Relaxed structures from a DFT study of an O vacancy near the interface of amorphous HfO2 on amorphous InGaZnO4

They can include metastable forms and reference structures, such as a clean host or a free molecule. Learned potentials proposed many of the starting structures, and made any amorphous part.

A reaction's end (Ga20H2Hf40In20O159Zn20, charge +2), relaxed in HSE06:
261
Lattice="11 0 0 0 11 0 0 0 26.3517" pbc="T T T"
O 6.056 8.489 0.086
In 1.687 9.369 0.272
O 5.2 0.141 0.477
O 4.277 5.839 0.461
Ga 0.783 4.354 0.697
O 3.413 8.365 0.699
O 10.357 5.642 0.894
Zn 5.244 2.081 1.029
In 9.657 2.076 0.959
O 0.148 8.026 1.134
Zn 6.941 7.444 1.516
O 7.674 9.884 1.483
O 7.187 5.393 1.598
In 4.859 9.615 1.839
O 0.67 2.816 1.926
In 9.683 9.564 1.913
O 0.729 10.337 1.873
In 1.891 1.064 1.967
O 1.795 5.365 1.97
Zn 7.287 0.659 2.097
O 3.637 2.186 2.215
Ga 8.966 5.529 2.248
In 3.591 6.663 2.279
O 8.729 7.474 2.295
O 6.606 2.438 2.412
Ga 0.609 6.778 2.445
O 9.27 0.856 2.678
O 9.222 3.684 2.651
O 5.362 7.772 2.751
O 3.207 10.468 2.84
Zn 2.959 3.83 2.878
Zn 6.201 4.25 2.891
O 1.94 7.845 3.097
O 4.508 4.924 3.447
O 5.861 10.864 3.4
O 10.433 5.954 3.629
Ga 1.625 9.638 3.583
Zn 4.248 0.962 3.729
In 0.093 3.872 3.786
Zn 8.162 2.496 3.906
O 10.29 9.299 3.944
O 1.216 0.627 4.113
O 7.648 5.979 4.49
In 9.098 7.605 4.526
In 10.192 0.376 4.628
O 1.987 4.038 4.552
In 5.788 7.206 4.725
O 3.667 6.862 4.895
Ga 6.839 10.388 4.857
O 7.278 8.656 4.977
O 6.764 3.286 5.067
O 8.172 0.679 5.244
O 10.198 2.654 5.185
O 3.739 1.717 5.412
O 2.06 9.443 5.421
In 3.63 4.861 5.531
Ga 7.247 4.839 5.891
In 2.026 0.62 6.102
Zn 5.424 2.167 6.096
Ga 2.998 8.029 6.11
O 5.976 0.086 6.337
O 5.629 5.657 6.279
O 9.901 7.497 6.466
O 10.965 10.736 6.507
O 4.745 8.476 6.7
Zn 0.377 8.782 6.768
Ga 10.629 3.045 6.942
Ga 7.732 0.968 7.101
O 0.064 4.758 7.422
O 8.315 4.896 7.396
O 1.818 7.416 7.355
O 3.303 4.511 7.542
Ga 4.874 10.137 7.474
O 0.995 1.918 7.598
Ga 9.754 6.084 7.584
O 6.467 2.231 7.727
Zn 5.54 6.98 7.724
O 3.134 10.702 7.702
O 9.192 2.163 7.768
Zn 1.743 5.598 8.066
O 8.453 10.589 8.082
In 10.391 0.375 8.438
O 7.176 7.285 8.691
O 0.593 9.516 8.837
In 7.797 3.451 8.923
O 5.742 10.388 9.047
Zn 2.022 2.248 9.163
Ga 4.203 4.523 9.241
O 4.508 6.423 9.253
O 10.236 6.65 9.332
In 7.558 9.188 9.269
Ga 2.37 9.984 9.251
Zn 5.505 1.377 9.458
O 3.928 2.678 9.545
O 6.105 4.471 10.003
O 3.624 8.887 10.007
O 2.401 5.378 10.096
Ga 10.895 8.305 10.058
O 2.153 0.456 10.275
O 7.181 1.948 10.294
O 10.097 0.894 10.401
In 6.326 6.586 10.533
Ga 3.156 7.118 10.531
O 8.99 3.951 10.621
O 9.277 9.006 10.6
Ga 9.615 5.675 10.784
O 1.342 2.736 10.952
O 1.384 7.864 11.066
O 6.489 8.763 11.097
Ga 4.912 9.822 11.092
O 5.032 0.647 11.302
In 8.332 0.667 11.37
Zn 0.65 0.58 11.548
In 3.385 1.829 11.559
Ga 1.706 4.394 11.608
O 8.165 6.417 11.616
Zn 6.813 3.358 11.691
O 10.995 5.188 11.9
O 4.55 6.714 11.864
O 3.475 3.895 12.162
In 9.888 3.225 12.452
In 8.568 8.427 12.52
O 0.33 9.937 12.587
O 4.234 9.382 12.777
O 7.949 2.157 12.909
Ga 4.472 5.2 12.864
Ga 1.049 8.292 12.941
O 8.129 10.496 13.02
O 10.764 1.538 13.193
O 6.207 4.521 13.16
O 2.645 1.007 13.315
O 10.384 7.46 13.34
O 2.013 6.669 13.449
Zn 5.531 8.241 13.48
O 1.139 3.891 13.596
Zn 7.77 5.802 13.709
O 7.237 7.628 13.848
Zn 10.252 10.693 13.93
O 9.378 4.596 13.988
Hf 0.241 5.714 14.103
Zn 3.24 10.291 14.101
Hf 1.413 2.088 14.44
Hf 7.441 0.947 14.616
O 4.274 5.481 14.696
O 1.852 8.807 14.755
O 5.672 2.225 15.027
Hf 5.696 4.208 15.349
Hf 3.011 7.095 15.257
O 4.736 8.157 15.339
O 8.974 10.868 15.403
O 0.665 0.301 15.522
O 6.086 10.781 15.682
O 8.44 2.33 15.76
O 2.869 2.566 15.824
O 7.351 5.2 15.757
O 1.692 5.617 15.845
O 0.084 2.771 15.938
O 10.255 5.985 15.91
O 3.329 10.691 16.025
Hf 9.252 4.236 16.143
Hf 4.525 1.21 16.435
Hf 10.012 1.126 16.579
Hf 1.356 9.707 16.682
Hf 5.874 8.989 16.756
O 7.568 8.012 16.893
O 10.855 8.21 17.145
O 2.455 7.801 17.151
O 5.333 4.235 17.274
Hf 0.657 6.375 17.437
Hf 1.795 3.311 17.46
O 10.932 4.309 17.659
O 10.511 10.552 17.779
O 5.862 1.398 17.943
O 8.43 4.562 17.944
O 5.18 7.321 17.941
Hf 6.848 6.012 18.029
Hf 9.071 8.682 18.096
O 3.498 2.24 18.217
O 9.407 1.901 18.411
O 2.29 10.202 18.351
O 5.119 9.854 18.494
O 2.129 5.079 18.613
O 7.997 10.331 18.574
O 1.089 1.932 18.655
Hf 5.272 3.1 19.026
Hf 3.606 8.418 19
O 8.18 7.121 19.171
Hf 9.841 3.747 19.257
O 10.581 6.073 19.348
Hf 9.775 0.252 19.617
Hf 2.648 0.792 19.615
O 6.308 4.917 19.576
Hf 6.378 0.232 19.701
O 1.694 7.707 19.696
O 10.045 9.054 19.926
O 6.908 2.339 20.027
O 4.597 1.241 20.305
Hf 1.332 5.728 20.378
O 3.041 9.882 20.607
O 0.614 0.186 20.653
H 9.929 2.02 20.701
O 0.379 3.925 20.717
O 8.721 4.637 20.658
O 4.246 7.485 20.673
O 8.234 0.255 20.923
Hf 9.221 6.622 20.942
O 4.687 3.838 20.953
Hf 0.856 9.082 21.014
O 2.409 2.095 21.288
Hf 7.006 3.817 21.39
O 6.038 9.954 21.403
O 0.125 7.056 21.733
Hf 0.56 2.132 21.792
Hf 4.498 5.869 21.931
O 7.95 7.873 21.852
O 2.407 5.863 22.055
H 8.913 2.106 22.196
O 6.446 5.521 22.262
Hf 4.192 9.321 22.274
Hf 7.948 9.806 22.343
Hf 4.169 2.339 22.384
O 2.101 8.687 22.596
O 10.105 9.575 22.554
O 6.163 2.509 22.834
O 8.684 2.831 22.797
O 4.09 0.272 22.853
O 8.935 5.758 22.912
O 4.994 7.516 23.162
O 4.069 4.306 23.309
O 0.681 0.801 23.434
O 0.414 3.321 23.439
Hf 1.456 7.023 23.499
Hf 7.247 6.86 23.636
O 8.564 0.236 23.917
Hf 9.79 4.398 24.123
O 7.243 8.904 24.068
O 3.234 2.099 24.306
Hf 7.381 1.966 24.421
Hf 10.418 10.419 24.353
O 3.905 9.35 24.537
O 6.121 0.394 24.581
O 0.024 6.017 24.601
O 2.908 6.418 24.687
Hf 4.119 0.284 24.938
O 5.826 5.948 24.897
O 0.61 8.63 24.893
Hf 1.204 2.062 25.013
O 8.126 3.765 25.06
Hf 3.95 4.442 25.287
O 8.368 6.589 25.352
Hf 4.515 7.512 25.391
O 5.492 3.207 25.828
O 9.3 9.322 25.841
Hf 7.285 10.104 25.799
O 10.819 0.799 25.889
O 10.631 3.362 25.865
Hf 10.104 7.306 25.886
O 2.18 3.728 25.988
Zn 6.874 4.818 26.133
O 2.372 0.427 26.153
O 7.934 1.211 26.342

A reaction's end (Ga20H2Hf40In20O159Zn20, charge +2), relaxed in HSE06:
261
Lattice="11 0 0 0 11 0 0 0 26.3517" pbc="T T T"
O 5.974 8.403 0.029
O 7.904 0.986 0.081
In 1.681 9.295 0.191
O 4.23 5.733 0.395
O 5.196 0.064 0.472
Ga 0.934 4.288 0.714
O 3.37 8.27 0.697
O 10.365 5.51 0.764
In 9.562 2.11 0.908
Zn 5.26 2.011 1.008
O 0.17 7.92 1.093
Zn 7 7.425 1.437
O 7.613 9.704 1.532
O 7.195 5.354 1.617
In 4.844 9.536 1.82
O 0.756 10.258 1.824
In 1.901 1.002 1.94
In 9.692 9.517 1.852
O 0.793 2.814 1.99
O 1.821 5.35 1.982
Zn 7.287 0.543 2.108
O 3.67 2.118 2.201
Ga 9.011 5.455 2.16
In 3.604 6.589 2.216
O 8.774 7.388 2.286
O 6.619 2.374 2.415
Ga 0.635 6.755 2.456
O 9.277 0.776 2.607
O 9.238 3.604 2.602
O 5.37 7.691 2.696
Zn 6.177 4.199 2.818
O 3.209 10.413 2.836
Zn 2.956 3.735 2.9
O 1.956 7.798 3.131
O 4.508 4.875 3.437
O 5.851 10.801 3.402
Ga 1.615 9.592 3.55
O 10.446 5.873 3.577
Zn 4.251 0.902 3.717
In 0.104 3.818 3.773
Zn 8.126 2.475 3.886
O 10.287 9.251 3.906
O 1.187 0.596 4.071
O 7.641 5.928 4.517
In 9.081 7.553 4.473
In 10.157 0.334 4.564
O 1.991 4.002 4.573
In 5.8 7.136 4.658
O 3.69 6.854 4.903
Ga 6.816 10.338 4.869
O 7.258 8.605 4.979
O 6.762 3.22 5.12
O 8.147 0.644 5.225
O 10.151 2.635 5.163
O 3.716 1.671 5.393
O 2.016 9.431 5.412
In 3.633 4.852 5.502
Ga 7.217 4.797 5.906
In 1.973 0.622 6.061
Zn 5.385 2.144 6.097
Ga 2.979 8.026 6.086
O 5.957 0.076 6.344
O 5.605 5.627 6.287
O 9.877 7.475 6.427
O 10.915 10.745 6.466
O 4.686 8.517 6.716
Zn 0.341 8.785 6.678
Ga 10.565 3.044 6.912
Ga 7.681 0.975 7.075
O 1.777 7.418 7.322
O 0.01 4.753 7.399
O 8.264 4.883 7.426
O 3.269 4.494 7.511
Ga 4.808 10.172 7.479
O 0.928 1.923 7.582
Ga 9.693 6.076 7.557
Zn 5.523 7.019 7.663
O 3.074 10.765 7.698
O 6.405 2.214 7.773
O 9.127 2.177 7.762
Zn 1.701 5.594 7.968
O 8.398 10.608 8.081
In 10.335 0.392 8.401
O 7.127 7.333 8.667
O 0.511 9.546 8.792
In 7.755 3.446 8.958
Zn 1.945 2.317 9.134
O 5.671 10.415 9.062
Ga 4.205 4.559 9.159
O 4.452 6.466 9.194
Ga 2.272 10.051 9.224
O 10.098 6.636 9.319
In 7.486 9.23 9.275
Zn 5.458 1.434 9.472
O 3.837 2.76 9.585
O 6.049 4.51 9.947
Ga 10.762 8.303 9.941
O 2.323 5.438 10.02
O 3.519 8.932 9.951
O 2.069 0.534 10.253
O 10.035 0.897 10.381
O 7.111 2.003 10.392
Ga 3.082 7.164 10.418
In 6.255 6.611 10.477
O 9.201 9.027 10.614
O 8.888 3.957 10.729
Ga 9.478 5.696 10.809
O 1.179 2.83 10.914
O 1.249 7.85 10.94
Ga 4.823 9.883 11.024
O 6.383 8.778 11.087
O 4.92 0.701 11.248
In 8.311 0.715 11.408
Zn 0.574 0.665 11.526
In 3.295 1.895 11.536
Ga 1.557 4.52 11.465
O 8.034 6.448 11.626
Zn 6.895 3.41 11.778
O 4.434 6.714 11.815
O 10.9 5.299 11.93
O 3.166 3.945 12.3
In 8.435 8.51 12.548
In 9.982 3.285 12.593
O 0.421 10.025 12.587
Ga 0.876 8.303 12.736
O 4.094 9.419 12.675
Ga 4.296 5.229 12.848
O 8.16 2.207 12.986
O 7.982 10.566 13.037
O 5.978 4.438 13.188
O 0.011 1.605 13.298
Zn 5.373 8.188 13.267
O 2.828 1.155 13.408
O 10.227 7.589 13.388
O 1.794 6.862 13.457
Zn 7.497 5.815 13.733
O 0.833 4.004 13.758
O 7.074 7.653 13.802
O 9.138 4.697 14.061
Zn 3.352 10.412 14.116
Hf 10.991 5.822 14.218
Zn 10.815 10.821 14.18
Hf 1.652 2.312 14.498
Hf 7.919 0.946 14.714
O 4.011 5.537 14.665
O 1.858 9.142 14.881
O 4.596 8.148 15.131
Hf 2.804 7.275 15.185
O 6.306 2.298 15.274
O 9.269 10.469 15.286
Hf 5.289 4.112 15.362
O 0.941 0.656 15.713
O 3.641 2.726 15.668
O 9.153 2.219 15.814
O 6.92 5.238 15.812
O 1.41 5.896 15.778
O 4.154 10.687 15.935
O 6.741 10.798 16.007
O 9.984 5.917 16.106
Hf 8.785 4.28 16.181
O 1.165 3.134 16.282
Hf 5.166 1.239 16.625
Hf 5.519 9.12 16.575
O 7.274 8.12 16.654
Hf 1.186 9.787 16.733
Hf 8.802 9.363 16.881
O 10.638 8.375 16.955
O 2.237 7.894 17.131
Hf 10.827 1.863 17.275
O 4.898 4.155 17.363
Hf 0.505 6.564 17.448
Hf 2.674 3.422 17.518
O 10.174 3.789 17.59
O 10.52 10.794 17.689
O 4.884 7.511 17.792
O 7.758 4.449 18.03
Hf 6.545 6.26 17.972
O 6.407 1.524 18.233
O 3.94 1.961 18.229
O 2.339 10.245 18.248
O 1.518 2.004 18.519
O 1.943 5.098 18.512
O 5.042 9.988 18.477
O 8.032 10.228 18.485
O 7.858 7.184 19.034
Hf 3.42 8.426 19.019
O 9.727 1.843 19.107
O 10.424 5.943 19.103
Hf 5.686 3.272 19.193
Hf 9.245 3.828 19.389
O 5.656 5.4 19.544
Hf 2.887 0.744 19.597
O 1.575 7.659 19.619
Hf 9.669 10.877 19.605
Hf 6.356 10.947 19.73
O 10.094 8.877 19.937
O 7.428 3.073 20.274
O 4.907 1.204 20.433
Hf 1.065 5.525 20.351
Hf 9.158 7.071 20.488
O 0.552 0.131 20.58
O 2.996 9.869 20.586
O 0.148 3.708 20.662
O 4.41 3.673 20.711
O 4.185 7.563 20.677
O 8.109 0.107 20.868
O 8.836 5.095 20.919
Hf 0.846 9.054 21.064
O 2.491 1.907 21.266
Hf 4.524 5.636 21.431
O 6.043 9.739 21.43
O 0.077 6.935 21.623
H 9.729 1.229 21.727
Hf 0.632 2.008 21.791
O 2.388 5.726 21.828
O 8.066 7.765 21.999
Hf 7.535 3.989 22.103
O 6.331 5.544 22.179
H 9.462 1.752 22.262
Hf 4.302 2.257 22.335
Hf 4.183 9.166 22.319
Hf 7.938 9.746 22.439
O 10.118 9.574 22.5
O 2.102 8.531 22.565
O 4.148 0.164 22.838
O 6.261 2.542 22.936
O 4.123 4.229 23.118
O 8.815 2.762 23.234
O 5.05 7.526 23.252
O 0.801 0.678 23.428
O 0.529 3.217 23.44
Hf 1.445 6.822 23.363
O 8.418 5.249 23.484
Hf 7.091 6.829 23.696
O 8.57 0.124 23.973
O 7.257 8.855 24.109
O 3.364 2.06 24.277
Hf 9.863 4.15 24.364
O 10.904 5.974 24.448
Hf 10.443 10.375 24.369
O 6.154 0.292 24.573
Hf 7.383 1.908 24.604
O 2.878 6.26 24.578
O 3.78 9.277 24.569
O 0.582 8.561 24.84
Hf 4.156 0.196 24.912
O 5.776 5.76 24.891
Hf 1.321 1.96 25.008
Hf 4.051 4.315 25.122
Hf 4.428 7.396 25.377
O 8.226 6.729 25.544
O 5.612 3.059 25.744
O 8.363 3.475 25.664
Hf 7.284 9.994 25.831
O 10.83 0.75 25.852
O 10.855 3.217 25.927
Hf 10.082 7.236 25.852
O 9.341 9.3 25.908
O 2.309 3.645 25.975
O 2.402 0.389 26.134
Zn 6.98 4.804 26.128
